Relaxed structures from a DFT study of B on Ge's site in GeO2 (P3121)

They can include metastable forms, forms that only their symmetry keeps from distorting, and reference structures, such as a clean host or a free molecule. Many lattices were held, and may come from another functional. Learned potentials proposed many of the starting structures, and made any amorphous part.

A supercell with the defect (1 B, 41 Ge and 84 O atoms, net moment 1 μB), relaxed in HSE06:
126
Lattice="-2.4936 4.3191 -11.3491 12.4682 -4.3191 0 -9.9746 -8.6383 0" pbc="T T T"
Ge -3.595 -6.27 -11.311
Ge -6.11 -1.947 -11.344
Ge -3.615 2.447 -11.283
O -9.246 -4.739 -10.853
O 0.759 -4.711 -10.876
O -1.75 -0.333 -10.871
O -4.248 -4.727 -10.847
O -6.735 -0.407 -10.839
O 3.235 -0.409 -10.837
O 8.326 -0.329 -10.68
O 1.251 -7.295 -9.997
O -6.248 -3.005 -9.966
O 3.723 -3.002 -9.974
O -1.207 -2.897 -9.995
O 1.2 1.291 -9.991
O -3.686 -7.273 -9.893
O -3.764 1.337 -9.946
Ge -10.24 -4.318 -9.485
Ge -5.229 -4.321 -9.466
Ge 4.753 -4.304 -9.461
Ge -0.22 -4.241 -9.52
Ge -2.728 0.028 -9.471
Ge 2.237 -0.001 -9.467
Ge 7.341 0.115 -9.3
O -1.34 -5.55 -9.073
O -3.73 -1.302 -8.977
O -1.288 3.02 -8.951
O -6.249 -5.625 -8.946
O 3.727 -5.607 -8.95
O 1.232 -1.319 -8.946
O 6.305 -1.211 -8.859
O -9.242 -3.914 -8.117
O -4.23 -3.902 -8.1
O 0.732 -3.909 -8.105
O 5.757 -3.87 -8.106
O -1.726 0.414 -8.097
O 3.213 0.418 -8.087
O -1.668 -8.11 -7.922
Ge -6.125 -6.69 -7.571
Ge 3.791 -6.682 -7.579
Ge -3.615 -2.357 -7.597
Ge 1.365 -2.377 -7.567
Ge -1.117 1.957 -7.578
Ge 6.38 -2.349 -7.547
B -1.16 -7.132 -7.108
O -4.495 -6.976 -7.06
O -1.984 -2.6 -7.054
O 0.527 1.738 -7.065
O 0.208 -7.064 -6.982
O -7.055 -2.594 -7.005
O 3.004 -2.617 -7.044
O 8.01 -2.627 -7.013
O -1.914 -6.288 -6.321
O 2.794 -6.054 -6.305
O -4.495 -1.695 -6.25
O 0.537 -10.372 -6.187
O -6.965 -6.01 -6.203
O 0.51 -1.73 -6.194
O 5.504 -1.726 -6.174
Ge -3.552 -6.364 -5.735
Ge 1.177 -6.324 -5.733
Ge 6.353 -6.277 -5.686
Ge -8.607 -6.245 -5.684
Ge 3.857 -1.955 -5.674
Ge 8.878 -1.977 -5.652
Ge -1.134 -1.947 -5.679
O 3.226 -9.032 -5.166
O -4.081 -4.792 -5.192
O 0.652 -4.757 -5.189
O 5.753 -4.737 -5.151
O -1.739 -0.405 -5.154
O 3.228 -0.419 -5.165
O -1.709 -9.076 -5.131
O -3.729 -7.383 -4.328
O -8.738 -7.312 -4.312
O 1.166 -7.346 -4.314
O -6.148 -3.062 -4.343
O -1.293 -2.994 -4.294
O 3.73 -3.015 -4.296
O 8.733 -3.019 -4.266
Ge -2.709 -8.668 -3.764
Ge 2.219 -8.625 -3.801
Ge -5.101 -4.354 -3.839
Ge -0.278 -4.312 -3.79
Ge 4.761 -4.314 -3.784
Ge 9.756 -4.327 -3.762
Ge 2.246 0.012 -3.791
O 1.218 -9.944 -3.269
O -6.151 -5.639 -3.317
O -1.302 -5.615 -3.265
O 3.755 -5.65 -3.317
O 8.722 -5.625 -3.258
O 1.208 -1.275 -3.26
O 6.255 -1.337 -3.235
O -6.723 -8.213 -2.427
O -1.725 -8.229 -2.396
O 3.205 -8.21 -2.423
O -4.15 -3.92 -2.439
O 0.726 -3.886 -2.43
O 5.74 -3.923 -2.396
O 10.739 -3.908 -2.385
Ge 1.376 -10.997 -1.89
Ge -6.079 -6.681 -1.925
Ge -1.134 -6.676 -1.892
Ge 3.859 -6.683 -1.92
Ge -3.606 -2.366 -1.881
Ge 6.372 -2.396 -1.856
Ge 1.333 -2.348 -1.89
O 3.024 -11.227 -1.393
O -4.454 -6.938 -1.368
O 0.517 -6.877 -1.389
O 5.488 -6.939 -1.375
O 2.979 -2.603 -1.388
O 8.001 -2.647 -1.304
O -1.971 -2.511 -1.317
O -6.947 -5.999 -0.571
O 3.016 -5.967 -0.572
O -4.49 -10.371 -0.512
O 0.534 -10.347 -0.506
O -1.976 -6.028 -0.512
O 7.98 -6.049 -0.523
O 0.511 -1.679 -0.506
Ge 3.891 -10.571 -0.033
Ge 6.339 -6.269 -0.009
Ge 1.377 -6.181 -0.044
Ge 3.837 -1.962 -0.015
